Relaxed surfaces of PbTi2O6 (Pbcn)

Miller indices refer to the conventional cell with roughly a = 14.3 Å, b = 5.7 Å, c = 5.1 Å. A slab's termination, or an adsorbate's site, needn't be the most stable one. Unless it was free, the lattice is the bulk crystal's, which may come from another functional.

A (311) slab with H2O added as an adsorbate (H2O73Pb12Ti24), relaxed in r2SCAN with the first 34 atoms held:
111
Lattice="7.6031 0 0 2.5184 18.0946 0 0 0 23.2948" pbc="T T F"
O 5.38 0.802 6.023
O 1.083 6.878 6.244
O 2.448 9.24 6.465
O 4.376 12.783 6.55
O 9.231 12.216 6.643
O 4.656 18.015 6.631
O 6.318 3.391 6.657
O 5.896 6.08 6.709
O 5.315 15.228 6.748
O 3.538 3.176 7.035
O 6.906 8.856 7.077
Pb 7.002 1.409 7.213
Ti 5.088 4.482 7.244
Ti 2.544 7.508 7.189
Pb 8.433 10.375 7.199
O 6.548 11.614 7.231
Pb 3.781 1.037 7.33
O 2.603 14.901 7.297
Ti 4.014 16.436 7.28
O 3.177 5.594 7.373
Ti 7.296 6.948 7.414
Ti 5.802 13.62 7.436
O 9.824 17.316 7.375
Pb 5.115 10.143 7.633
Ti 2.907 13.001 7.6
Ti 2.087 4.182 7.924
Ti 8.623 15.848 7.941
O 1.124 2.382 7.999
O 4.302 8.235 8.004
O 7.564 14.301 8.099
O 7.16 17.095 8.148
O 8.076 5.131 8.307
O 3.451 11.19 8.456
O 1.439 7.719 8.585
O 5.601 1.61 8.849
O 4.804 13.598 8.958
O 5.317 4.515 9.092
O 4.339 16.469 9.097
O 2.951 0.956 9.393
O 6.646 6.896 9.352
O 8.58 10.456 9.359
O 2.043 12.954 9.489
O 2.588 3.788 9.625
O 5.883 9.929 9.696
O 9.004 15.735 9.714
Ti 1.56 2.031 9.987
Ti 7.123 5.088 9.972
Pb 6.263 17.059 10.036
O 0.225 0.702 10.146
Pb 5.017 7.981 10.089
Ti 2.626 11.071 10.146
Ti 8.232 13.872 10.223
O 7.434 3.199 10.348
O 3.539 6.427 10.283
O 6.906 12.522 10.439
O 3.205 9.298 10.501
Ti 6.111 1.85 10.569
Ti 4.097 4.647 10.667
Pb 1.736 7.732 10.711
O 6.516 15.023 10.653
Ti 7.225 10.636 10.806
Ti 5.177 13.693 10.796
Pb 2.99 16.752 10.753
O 0.85 5.798 11.098
O 7.852 18.08 11.074
O 4.156 11.936 11.169
O 4.694 2.771 11.311
O 5.757 5.275 11.428
O 7.709 8.83 11.436
O 3.787 14.768 11.402
O 9.028 11.215 11.701
O 4.912 17.352 11.69
O 1.936 2.14 11.841
O 8.744 14.111 11.946
O 5.308 8.013 12.205
O 3.26 4.54 12.344
O 6.282 10.601 12.479
O 9.693 16.72 12.64
O 6.766 1.419 12.691
O 2.501 7.493 12.795
O 5.623 13.345 12.795
Ti 8.226 17.954 12.846
Ti 4.671 11.552 12.867
Ti 3.809 2.714 13.178
Pb 1.6 5.613 13.212
Ti 0.902 2.107 13.334
Ti 7.058 8.794 13.377
O 3.585 10.135 13.418
O 7.032 16.5 13.412
O 4.124 0.819 13.489
O 7.775 4.065 13.512
Ti 1.661 11.248 13.547
Pb 2.964 14.686 13.465
Ti 5.226 17.392 13.511
Pb 5.95 5.314 13.568
Ti 4.209 8.24 13.592
Pb 7.346 14.317 13.581
O 7.436 6.871 13.695
O 3.212 12.55 13.758
O 1.393 0.483 14.022
O 8.47 9.647 14.08
O 8.032 12.336 14.137
O 5.036 3.536 14.175
O 4.604 15.803 14.164
O 2.356 2.88 14.284
O 4.433 6.522 14.41
O 5.677 8.897 14.536
O 8.966 14.927 14.771
H 3.324 5.717 15.126
H 2.498 4.324 15.234
O 2.405 5.31 15.296

A (311) slab with H2O added as an adsorbate (H2O73Pb12Ti24), relaxed in r2SCAN with the first 34 atoms held:
111
Lattice="7.6031 0 0 2.5184 18.0946 0 0 0 23.2948" pbc="T T F"
O 5.38 0.802 6.023
O 1.083 6.878 6.244
O 2.448 9.24 6.465
O 4.376 12.783 6.55
O 9.231 12.216 6.643
O 4.656 18.015 6.631
O 6.318 3.391 6.657
O 5.896 6.08 6.709
O 5.315 15.228 6.748
O 3.538 3.176 7.035
O 6.906 8.856 7.077
Pb 7.002 1.409 7.213
Ti 5.088 4.482 7.244
Ti 2.544 7.508 7.189
Pb 8.433 10.375 7.199
O 6.548 11.614 7.231
Pb 3.781 1.037 7.33
O 2.603 14.901 7.297
Ti 4.014 16.436 7.28
O 3.177 5.594 7.373
Ti 7.296 6.948 7.414
Ti 5.802 13.62 7.436
O 9.824 17.316 7.375
Pb 5.115 10.143 7.633
Ti 2.907 13.001 7.6
Ti 2.087 4.182 7.924
Ti 8.623 15.848 7.941
O 1.124 2.382 7.999
O 4.302 8.235 8.004
O 7.564 14.301 8.099
O 7.16 17.095 8.148
O 8.076 5.131 8.307
O 3.451 11.19 8.456
O 1.439 7.719 8.585
O 5.604 1.606 8.855
O 4.801 13.594 8.953
O 5.324 4.52 9.092
O 4.368 16.487 9.095
O 2.96 0.971 9.398
O 6.655 6.899 9.354
O 8.574 10.452 9.364
O 2.038 12.949 9.487
O 2.592 3.802 9.624
O 5.877 9.932 9.7
O 9.004 15.724 9.704
Ti 1.564 2.041 9.99
Ti 7.132 5.066 9.98
O 0.236 0.721 10.127
Pb 5.022 7.973 10.093
Ti 2.628 11.073 10.146
Pb 6.319 17.1 10.078
Ti 8.23 13.878 10.211
O 3.536 6.431 10.292
O 7.433 3.205 10.359
O 6.908 12.522 10.438
O 3.2 9.3 10.505
Ti 6.097 1.811 10.586
O 6.522 15.028 10.65
Ti 4.123 4.65 10.651
Pb 1.718 7.744 10.694
Pb 2.995 16.773 10.711
Ti 7.217 10.639 10.806
Ti 5.189 13.699 10.785
O 0.862 5.798 11.097
O 7.895 18.092 11.126
O 4.15 11.934 11.166
O 4.697 2.784 11.304
O 5.767 5.285 11.432
O 7.695 8.836 11.443
O 3.798 14.763 11.365
O 9.021 11.217 11.706
O 4.909 17.357 11.699
O 1.944 2.139 11.846
O 8.746 14.104 11.944
O 5.298 8.025 12.21
O 3.286 4.545 12.343
O 6.269 10.607 12.49
O 9.711 16.693 12.562
O 6.79 1.445 12.709
O 2.432 7.512 12.792
O 5.604 13.356 12.799
Ti 4.661 11.557 12.864
Ti 8.278 18.005 13.014
Ti 3.835 2.737 13.186
Pb 1.624 5.603 13.158
Ti 0.948 2.144 13.357
Ti 7.041 8.797 13.38
O 3.555 10.155 13.43
Pb 2.964 14.684 13.395
O 6.996 16.484 13.406
O 4.121 0.829 13.482
Ti 1.651 11.261 13.545
Ti 5.228 17.392 13.506
O 7.804 4.123 13.562
Pb 5.908 5.365 13.592
Ti 4.191 8.235 13.605
Pb 7.344 14.333 13.567
O 7.434 6.884 13.718
O 3.199 12.571 13.751
O 1.394 0.512 14.091
O 5.119 3.521 14.142
O 8.438 9.676 14.089
O 8.037 12.381 14.148
O 4.533 15.856 14.181
O 2.375 2.946 14.254
O 4.29 6.504 14.326
O 5.654 8.866 14.55
O 8.989 14.999 14.755
H 10.037 17.881 14.843
O 9.082 17.646 14.912
H 9.04 16.643 15.002

A (311) slab with H2O added as an adsorbate (H2O73Pb12Ti24), relaxed in r2SCAN with the first 34 atoms held:
111
Lattice="7.6031 0 0 2.5184 18.0946 0 0 0 23.2948" pbc="T T F"
O 5.38 0.802 6.023
O 1.083 6.878 6.244
O 2.448 9.24 6.465
O 4.376 12.783 6.55
O 9.231 12.216 6.643
O 4.656 18.015 6.631
O 6.318 3.391 6.657
O 5.896 6.08 6.709
O 5.315 15.228 6.748
O 3.538 3.176 7.035
O 6.906 8.856 7.077
Pb 7.002 1.409 7.213
Ti 5.088 4.482 7.244
Ti 2.544 7.508 7.189
Pb 8.433 10.375 7.199
O 6.548 11.614 7.231
Pb 3.781 1.037 7.33
O 2.603 14.901 7.297
Ti 4.014 16.436 7.28
O 3.177 5.594 7.373
Ti 7.296 6.948 7.414
Ti 5.802 13.62 7.436
O 9.824 17.316 7.375
Pb 5.115 10.143 7.633
Ti 2.907 13.001 7.6
Ti 2.087 4.182 7.924
Ti 8.623 15.848 7.941
O 1.124 2.382 7.999
O 4.302 8.235 8.004
O 7.564 14.301 8.099
O 7.16 17.095 8.148
O 8.076 5.131 8.307
O 3.451 11.19 8.456
O 1.439 7.719 8.585
O 5.6 1.621 8.846
O 4.805 13.594 8.956
O 5.322 4.517 9.092
O 4.337 16.473 9.095
O 2.954 0.949 9.396
O 6.646 6.895 9.352
O 8.599 10.452 9.368
O 2.039 12.954 9.496
O 2.594 3.791 9.624
O 5.883 9.924 9.678
O 8.996 15.74 9.716
Ti 1.571 2.026 9.99
Ti 7.132 5.09 9.976
Pb 6.267 17.034 10.04
O 0.221 0.708 10.139
Pb 5.02 7.987 10.092
Ti 2.67 11.109 10.169
Ti 8.212 13.878 10.218
O 3.54 6.433 10.288
O 7.437 3.209 10.35
O 6.902 12.515 10.432
O 3.218 9.306 10.529
Ti 6.111 1.859 10.566
Ti 4.121 4.653 10.643
Pb 1.735 7.758 10.691
O 6.508 15.009 10.658
Pb 2.988 16.762 10.747
Ti 7.212 10.646 10.788
Ti 5.132 13.645 10.817
O 5.325 0.002 11.074
O 0.867 5.802 11.088
O 4.154 11.952 11.212
O 4.695 2.787 11.304
O 5.77 5.278 11.429
O 7.692 8.807 11.427
O 3.766 14.777 11.392
O 9.013 11.208 11.711
O 4.909 17.356 11.693
O 1.935 2.137 11.835
O 8.731 14.104 11.946
O 5.29 7.982 12.214
O 3.293 4.552 12.341
O 6.245 10.559 12.424
O 9.685 16.736 12.636
O 6.771 1.438 12.687
O 2.436 7.489 12.805
O 5.619 13.375 12.784
Ti 8.226 17.988 12.844
Ti 4.672 11.53 13.035
Pb 1.613 5.574 13.145
Ti 3.82 2.731 13.192
Ti 7.046 8.756 13.337
Ti 0.928 2.11 13.352
Pb 2.937 14.708 13.442
O 7.026 16.529 13.42
O 4.125 0.842 13.492
O 3.537 10.124 13.47
Ti 1.644 11.248 13.532
Ti 5.231 17.392 13.508
O 7.781 4.11 13.552
Pb 5.905 5.336 13.586
Ti 4.182 8.188 13.603
Pb 7.322 14.346 13.558
O 7.43 6.864 13.708
O 3.138 12.566 13.714
O 1.414 0.508 14.048
O 8.412 9.656 14.069
O 2.35 2.961 14.239
O 5.102 3.508 14.159
O 7.974 12.316 14.176
O 4.582 15.815 14.151
O 4.311 6.489 14.351
O 5.661 8.859 14.55
H 6.586 11.752 14.732
O 8.94 14.92 14.756
O 5.624 11.501 14.9
H 5.644 10.538 15.114

A (311) slab with NH3 added as an adsorbate (H3NO72Pb12Ti24), relaxed in r2SCAN with the first 34 atoms held:
112
Lattice="7.6031 0 0 2.5184 18.0946 0 0 0 23.2948" pbc="T T F"
O 5.38 0.802 6.023
O 1.083 6.878 6.244
O 2.448 9.24 6.465
O 4.376 12.783 6.55
O 9.231 12.216 6.643
O 4.656 18.015 6.631
O 6.318 3.391 6.657
O 5.896 6.08 6.709
O 5.315 15.228 6.748
O 3.538 3.176 7.035
O 6.906 8.856 7.077
Pb 7.002 1.409 7.213
Ti 5.088 4.482 7.244
Ti 2.544 7.508 7.189
Pb 8.433 10.375 7.199
O 6.548 11.614 7.231
Pb 3.781 1.037 7.33
O 2.603 14.901 7.297
Ti 4.014 16.436 7.28
O 3.177 5.594 7.373
Ti 7.296 6.948 7.414
Ti 5.802 13.62 7.436
O 9.824 17.316 7.375
Pb 5.115 10.143 7.633
Ti 2.907 13.001 7.6
Ti 2.087 4.182 7.924
Ti 8.623 15.848 7.941
O 1.124 2.382 7.999
O 4.302 8.235 8.004
O 7.564 14.301 8.099
O 7.16 17.095 8.148
O 8.076 5.131 8.307
O 3.451 11.19 8.456
O 1.439 7.719 8.585
O 5.598 1.622 8.844
O 4.81 13.592 8.959
O 5.323 4.518 9.091
O 4.338 16.471 9.095
O 2.954 0.946 9.395
O 6.648 6.897 9.352
O 8.589 10.455 9.371
O 2.039 12.952 9.49
O 2.595 3.789 9.623
O 5.882 9.927 9.69
O 8.997 15.74 9.713
Ti 1.573 2.025 9.988
Ti 7.131 5.087 9.976
Pb 6.267 17.029 10.04
O 0.221 0.708 10.134
Pb 5.018 7.984 10.088
Ti 2.678 11.111 10.177
Ti 8.21 13.875 10.206
O 7.437 3.208 10.349
O 3.537 6.431 10.286
O 6.902 12.512 10.439
O 3.214 9.305 10.524
Ti 6.111 1.858 10.564
Ti 4.12 4.652 10.642
Pb 1.73 7.755 10.692
O 6.512 15.006 10.66
Pb 2.987 16.764 10.743
Ti 7.226 10.637 10.789
Ti 5.136 13.635 10.819
O 5.326 0.001 11.071
O 0.865 5.801 11.089
O 4.15 11.954 11.212
O 4.697 2.783 11.303
O 5.769 5.275 11.429
O 7.693 8.815 11.438
O 3.773 14.78 11.385
O 9.019 11.209 11.707
O 4.91 17.353 11.693
O 1.935 2.132 11.834
O 8.747 14.107 11.93
O 5.296 7.982 12.204
O 3.289 4.543 12.335
O 6.259 10.57 12.47
O 9.687 16.736 12.63
O 6.773 1.435 12.685
O 2.429 7.489 12.799
O 5.621 13.379 12.79
Ti 8.228 17.987 12.84
Ti 4.687 11.5 13.043
Pb 1.617 5.571 13.147
Ti 3.823 2.727 13.191
Ti 0.93 2.109 13.35
Ti 7.048 8.756 13.359
Pb 2.947 14.701 13.426
O 7.026 16.526 13.413
O 4.125 0.837 13.493
O 3.54 10.108 13.469
Ti 1.647 11.251 13.534
Pb 7.337 14.349 13.531
Ti 5.23 17.391 13.507
O 7.785 4.101 13.551
Pb 5.91 5.332 13.584
Ti 4.182 8.173 13.591
O 7.439 6.854 13.716
O 3.157 12.562 13.735
O 1.414 0.505 14.048
O 8.409 9.66 14.094
O 2.352 2.955 14.24
O 5.104 3.503 14.158
O 8.034 12.352 14.165
O 4.581 15.816 14.163
O 4.289 6.463 14.33
O 5.655 8.801 14.552
O 8.95 14.935 14.74
H 6.512 11.797 14.993
N 5.518 11.546 15.067
H 5.472 10.587 15.411
H 5.045 12.165 15.712

A (311) slab with NH3 added as an adsorbate (H3NO72Pb12Ti24), relaxed in r2SCAN with the first 34 atoms held:
112
Lattice="7.6031 0 0 2.5184 18.0946 0 0 0 23.2948" pbc="T T F"
O 5.38 0.802 6.023
O 1.083 6.878 6.244
O 2.448 9.24 6.465
O 4.376 12.783 6.55
O 9.231 12.216 6.643
O 4.656 18.015 6.631
O 6.318 3.391 6.657
O 5.896 6.08 6.709
O 5.315 15.228 6.748
O 3.538 3.176 7.035
O 6.906 8.856 7.077
Pb 7.002 1.409 7.213
Ti 5.088 4.482 7.244
Ti 2.544 7.508 7.189
Pb 8.433 10.375 7.199
O 6.548 11.614 7.231
Pb 3.781 1.037 7.33
O 2.603 14.901 7.297
Ti 4.014 16.436 7.28
O 3.177 5.594 7.373
Ti 7.296 6.948 7.414
Ti 5.802 13.62 7.436
O 9.824 17.316 7.375
Pb 5.115 10.143 7.633
Ti 2.907 13.001 7.6
Ti 2.087 4.182 7.924
Ti 8.623 15.848 7.941
O 1.124 2.382 7.999
O 4.302 8.235 8.004
O 7.564 14.301 8.099
O 7.16 17.095 8.148
O 8.076 5.131 8.307
O 3.451 11.19 8.456
O 1.439 7.719 8.585
O 5.603 1.613 8.851
O 4.813 13.592 8.961
O 5.325 4.515 9.091
O 4.341 16.472 9.099
O 2.955 0.958 9.393
O 6.649 6.898 9.353
O 8.575 10.451 9.361
O 2.038 12.954 9.499
O 2.594 3.792 9.624
O 5.882 9.933 9.698
O 9.005 15.734 9.718
Ti 1.566 2.037 9.994
Ti 7.129 5.09 9.978
Pb 6.266 17.066 10.034
O 0.225 0.707 10.14
Pb 5.02 7.987 10.095
Ti 2.622 11.079 10.14
Ti 8.232 13.882 10.249
O 3.543 6.429 10.282
O 7.438 3.206 10.352
O 6.91 12.522 10.443
O 3.204 9.299 10.506
Ti 6.113 1.854 10.574
Ti 4.121 4.654 10.646
O 6.518 15.028 10.642
Pb 1.729 7.743 10.698
Pb 2.99 16.765 10.747
Ti 7.223 10.637 10.814
Ti 5.202 13.692 10.811
O 0.864 5.795 11.095
O 7.847 18.087 11.083
O 4.147 11.931 11.155
O 4.701 2.78 11.307
O 5.77 5.278 11.43
O 7.699 8.825 11.438
O 3.788 14.775 11.4
O 9.026 11.208 11.705
O 4.921 17.347 11.697
O 1.935 2.134 11.834
O 8.715 14.108 11.979
O 5.307 8.006 12.209
O 3.292 4.545 12.335
O 6.28 10.592 12.489
O 9.696 16.734 12.631
O 6.775 1.423 12.698
O 2.448 7.487 12.788
Ti 4.667 11.557 12.847
O 5.626 13.326 12.775
Ti 8.231 17.967 12.854
Ti 3.832 2.736 13.197
Pb 1.624 5.581 13.159
Ti 0.931 2.115 13.353
Ti 7.054 8.778 13.378
O 3.574 10.128 13.428
Pb 2.951 14.685 13.419
O 4.131 0.839 13.499
Ti 1.684 11.218 13.546
O 7.035 16.508 13.461
Ti 5.248 17.402 13.507
O 7.787 4.114 13.557
Pb 5.908 5.357 13.591
Ti 4.201 8.225 13.603
O 7.443 6.87 13.72
Pb 7.345 14.292 13.708
O 3.235 12.544 13.766
O 1.432 0.522 14.053
O 8.464 9.627 14.085
O 2.358 2.966 14.24
O 5.109 3.517 14.159
O 8.074 12.304 14.177
O 4.544 15.866 14.205
O 4.299 6.493 14.339
O 5.667 8.851 14.553
O 9.052 14.928 14.793
H 5.42 14.914 15.603
N 6.234 14.311 15.767
H 5.961 13.38 16.059
H 6.871 14.709 16.447

A (311) slab with NH3 added as an adsorbate (H3NO72Pb12Ti24), relaxed in r2SCAN with the first 34 atoms held:
112
Lattice="7.6031 0 0 2.5184 18.0946 0 0 0 23.2948" pbc="T T F"
O 5.38 0.802 6.023
O 1.083 6.878 6.244
O 2.448 9.24 6.465
O 4.376 12.783 6.55
O 9.231 12.216 6.643
O 4.656 18.015 6.631
O 6.318 3.391 6.657
O 5.896 6.08 6.709
O 5.315 15.228 6.748
O 3.538 3.176 7.035
O 6.906 8.856 7.077
Pb 7.002 1.409 7.213
Ti 5.088 4.482 7.244
Ti 2.544 7.508 7.189
Pb 8.433 10.375 7.199
O 6.548 11.614 7.231
Pb 3.781 1.037 7.33
O 2.603 14.901 7.297
Ti 4.014 16.436 7.28
O 3.177 5.594 7.373
Ti 7.296 6.948 7.414
Ti 5.802 13.62 7.436
O 9.824 17.316 7.375
Pb 5.115 10.143 7.633
Ti 2.907 13.001 7.6
Ti 2.087 4.182 7.924
Ti 8.623 15.848 7.941
O 1.124 2.382 7.999
O 4.302 8.235 8.004
O 7.564 14.301 8.099
O 7.16 17.095 8.148
O 8.076 5.131 8.307
O 3.451 11.19 8.456
O 1.439 7.719 8.585
O 5.604 1.608 8.852
O 4.797 13.595 8.954
O 5.325 4.518 9.091
O 4.359 16.485 9.098
O 2.958 0.97 9.393
O 6.656 6.897 9.354
O 8.572 10.452 9.362
O 2.035 12.95 9.487
O 2.593 3.799 9.624
O 5.877 9.931 9.699
O 9.002 15.728 9.711
Ti 1.559 2.037 9.983
Ti 7.134 5.062 9.979
O 0.234 0.709 10.13
Pb 5.024 7.973 10.091
Ti 2.625 11.069 10.145
Pb 6.308 17.097 10.071
Ti 8.227 13.876 10.213
O 3.538 6.43 10.288
O 7.435 3.201 10.355
O 6.901 12.525 10.443
O 3.2 9.297 10.505
Ti 6.093 1.806 10.587
Ti 4.122 4.649 10.644
Pb 1.72 7.742 10.694
O 6.514 15.028 10.651
Pb 2.985 16.767 10.735
Ti 7.215 10.637 10.81
Ti 5.181 13.703 10.786
O 5.361 -0.001 11.115
O 0.864 5.795 11.096
O 4.144 11.935 11.167
O 4.699 2.786 11.305
O 5.77 5.282 11.429
O 7.695 8.832 11.443
O 3.785 14.77 11.381
O 9.018 11.212 11.703
O 4.903 17.357 11.695
O 1.956 2.142 11.833
O 8.744 14.106 11.945
O 5.3 8.014 12.209
O 3.298 4.551 12.341
O 6.265 10.601 12.488
O 9.702 16.711 12.614
O 6.798 1.447 12.68
O 2.437 7.5 12.792
O 5.597 13.355 12.799
Ti 4.654 11.547 12.863
Ti 8.277 18.003 13.007
Ti 3.839 2.74 13.186
Pb 1.627 5.591 13.154
Ti 0.952 2.136 13.334
Ti 7.045 8.784 13.38
O 3.559 10.141 13.424
Pb 2.954 14.679 13.42
O 6.996 16.486 13.414
O 4.124 0.837 13.49
Ti 1.649 11.248 13.545
Ti 5.231 17.382 13.5
O 7.801 4.115 13.554
Pb 5.909 5.356 13.584
Ti 4.195 8.225 13.604
Pb 7.335 14.312 13.563
O 7.437 6.873 13.72
O 3.195 12.557 13.758
O 1.428 0.532 14.078
O 8.444 9.654 14.088
O 8.021 12.343 14.136
O 2.376 2.964 14.242
O 5.122 3.514 14.158
O 4.536 15.847 14.188
O 4.297 6.494 14.332
O 5.656 8.858 14.55
O 8.966 14.919 14.767
N 8.989 17.762 15.065
H 9.969 18.05 15.084
H 8.96 16.737 15.188
H 5.973 0.116 15.824

A (311) slab with NH3 added as an adsorbate (H3NO72Pb12Ti24), relaxed in r2SCAN with the first 34 atoms held:
112
Lattice="7.6031 0 0 2.5184 18.0946 0 0 0 23.2948" pbc="T T F"
O 5.38 0.802 6.023
O 1.083 6.878 6.244
O 2.448 9.24 6.465
O 4.376 12.783 6.55
O 9.231 12.216 6.643
O 4.656 18.015 6.631
O 6.318 3.391 6.657
O 5.896 6.08 6.709
O 5.315 15.228 6.748
O 3.538 3.176 7.035
O 6.906 8.856 7.077
Pb 7.002 1.409 7.213
Ti 5.088 4.482 7.244
Ti 2.544 7.508 7.189
Pb 8.433 10.375 7.199
O 6.548 11.614 7.231
Pb 3.781 1.037 7.33
O 2.603 14.901 7.297
Ti 4.014 16.436 7.28
O 3.177 5.594 7.373
Ti 7.296 6.948 7.414
Ti 5.802 13.62 7.436
O 9.824 17.316 7.375
Pb 5.115 10.143 7.633
Ti 2.907 13.001 7.6
Ti 2.087 4.182 7.924
Ti 8.623 15.848 7.941
O 1.124 2.382 7.999
O 4.302 8.235 8.004
O 7.564 14.301 8.099
O 7.16 17.095 8.148
O 8.076 5.131 8.307
O 3.451 11.19 8.456
O 1.439 7.719 8.585
O 5.61 1.616 8.855
O 4.805 13.575 8.944
O 5.33 4.521 9.087
O 4.356 16.489 9.094
O 2.966 0.968 9.397
O 6.647 6.905 9.352
O 8.563 10.447 9.367
O 2.026 12.954 9.549
O 2.597 3.797 9.624
O 5.873 9.938 9.704
O 9.008 15.73 9.741
Ti 1.581 2.045 10.001
Ti 7.131 5.092 9.974
Pb 6.289 17.068 10.038
Pb 5.014 7.989 10.096
Ti 2.611 11.096 10.122
O 0.238 0.715 10.152
O 7.447 3.213 10.349
O 3.539 6.438 10.273
O 6.944 12.523 10.449
Ti 8.267 13.907 10.394
O 3.192 9.297 10.517
Ti 6.122 1.862 10.571
Ti 4.128 4.664 10.637
Pb 1.723 7.744 10.697
O 6.539 15.026 10.663
Pb 3.007 16.78 10.75
Ti 7.222 10.634 10.809
Ti 5.229 13.672 10.79
O 0.865 5.797 11.092
O 4.139 11.887 11.087
O 7.879 18.091 11.091
O 4.72 2.808 11.298
O 3.781 14.766 11.315
O 5.771 5.299 11.424
O 7.679 8.815 11.425
O 4.963 17.343 11.698
O 1.947 2.146 11.84
O 9.02 11.198 11.757
O 5.278 8.01 12.22
O 8.662 14.11 12.155
O 3.299 4.577 12.324
O 6.282 10.582 12.499
O 6.818 1.455 12.723
O 5.57 13.219 12.656
O 9.719 16.715 12.656
O 2.428 7.475 12.801
Ti 4.68 11.589 12.779
Ti 8.246 18.018 12.875
Ti 3.831 2.78 13.186
Pb 1.611 5.568 13.157
Pb 2.956 14.657 13.316
O 4.141 0.939 13.414
Ti 0.964 2.097 13.375
Ti 6.992 8.758 13.355
O 3.5 10.115 13.49
Ti 5.307 17.389 13.515
O 7.784 4.113 13.555
Pb 5.905 5.35 13.585
Ti 4.169 8.189 13.625
Ti 1.808 11.045 13.553
O 7.124 16.686 13.632
O 7.411 6.869 13.704
O 3.273 12.547 13.721
Pb 7.081 14.367 14.03
O 1.489 0.504 14.078
O 8.437 9.58 14.059
O 4.655 15.768 14.065
O 2.358 3.006 14.246
O 5.115 3.537 14.179
O 4.289 6.49 14.357
O 5.634 8.854 14.552
O 8.473 12.224 14.676
O 9.448 15.099 15.133
H 9.053 12.708 15.31
N 2.145 14.155 16.168
H 3.073 14.397 16.513
H 9.104 14.404 16.916

A (311) slab with NH3 added as an adsorbate (H3NO72Pb12Ti24), relaxed in r2SCAN with the first 34 atoms held:
112
Lattice="7.6031 0 0 2.5184 18.0946 0 0 0 23.2948" pbc="T T F"
O 5.38 0.802 6.023
O 1.083 6.878 6.244
O 2.448 9.24 6.465
O 4.376 12.783 6.55
O 9.231 12.216 6.643
O 4.656 18.015 6.631
O 6.318 3.391 6.657
O 5.896 6.08 6.709
O 5.315 15.228 6.748
O 3.538 3.176 7.035
O 6.906 8.856 7.077
Pb 7.002 1.409 7.213
Ti 5.088 4.482 7.244
Ti 2.544 7.508 7.189
Pb 8.433 10.375 7.199
O 6.548 11.614 7.231
Pb 3.781 1.037 7.33
O 2.603 14.901 7.297
Ti 4.014 16.436 7.28
O 3.177 5.594 7.373
Ti 7.296 6.948 7.414
Ti 5.802 13.62 7.436
O 9.824 17.316 7.375
Pb 5.115 10.143 7.633
Ti 2.907 13.001 7.6
Ti 2.087 4.182 7.924
Ti 8.623 15.848 7.941
O 1.124 2.382 7.999
O 4.302 8.235 8.004
O 7.564 14.301 8.099
O 7.16 17.095 8.148
O 8.076 5.131 8.307
O 3.451 11.19 8.456
O 1.439 7.719 8.585
O 5.598 1.611 8.848
O 4.804 13.598 8.958
O 5.313 4.515 9.093
O 4.337 16.468 9.097
O 2.95 0.955 9.391
O 6.651 6.895 9.353
O 8.581 10.457 9.358
O 2.044 12.954 9.488
O 2.587 3.789 9.626
O 5.885 9.928 9.695
O 9.003 15.735 9.714
Ti 1.557 2.028 9.984
Ti 7.132 5.089 9.98
Pb 6.26 17.057 10.035
O 0.221 0.701 10.142
Pb 5.018 7.978 10.083
Ti 2.629 11.067 10.147
Ti 8.232 13.871 10.221
O 7.43 3.2 10.348
O 3.538 6.424 10.281
O 6.907 12.522 10.438
O 3.206 9.296 10.5
Ti 6.105 1.852 10.571
Ti 4.097 4.643 10.661
Pb 1.737 7.724 10.714
O 6.516 15.022 10.653
Ti 7.227 10.635 10.805
Ti 5.177 13.693 10.796
Pb 2.987 16.753 10.754
O 0.849 5.793 11.117
O 7.844 18.082 11.072
O 4.157 11.936 11.169
O 4.693 2.776 11.316
O 5.755 5.278 11.421
O 7.718 8.833 11.437
O 3.787 14.769 11.401
O 9.031 11.217 11.701
O 4.909 17.352 11.688
O 1.934 2.142 11.832
O 8.746 14.11 11.945
O 5.325 8.012 12.193
O 3.265 4.545 12.353
O 6.288 10.605 12.478
O 9.686 16.72 12.638
O 6.756 1.419 12.683
O 2.507 7.498 12.789
O 5.623 13.348 12.795
Ti 8.218 17.955 12.844
Ti 4.674 11.549 12.867
Ti 3.805 2.724 13.195
Pb 1.624 5.608 13.243
Ti 0.896 2.111 13.319
Ti 7.068 8.794 13.379
O 3.589 10.14 13.42
O 7.026 16.5 13.412
O 4.12 0.821 13.496
O 7.766 4.064 13.514
Ti 1.666 11.251 13.546
Pb 2.963 14.688 13.463
Ti 5.219 17.397 13.509
Pb 5.947 5.318 13.553
Ti 4.22 8.232 13.575
Pb 7.347 14.318 13.577
O 7.446 6.874 13.718
O 3.215 12.553 13.76
O 1.382 0.484 14.016
O 8.479 9.648 14.091
O 8.037 12.337 14.14
O 5.032 3.544 14.194
O 4.597 15.811 14.17
O 2.342 2.874 14.276
O 4.444 6.539 14.391
O 5.686 8.907 14.53
O 8.965 14.93 14.771
N 2.242 5.383 15.447
H 3.191 5.782 15.449
H 2.271 4.365 15.545
H 1.624 5.826 16.115
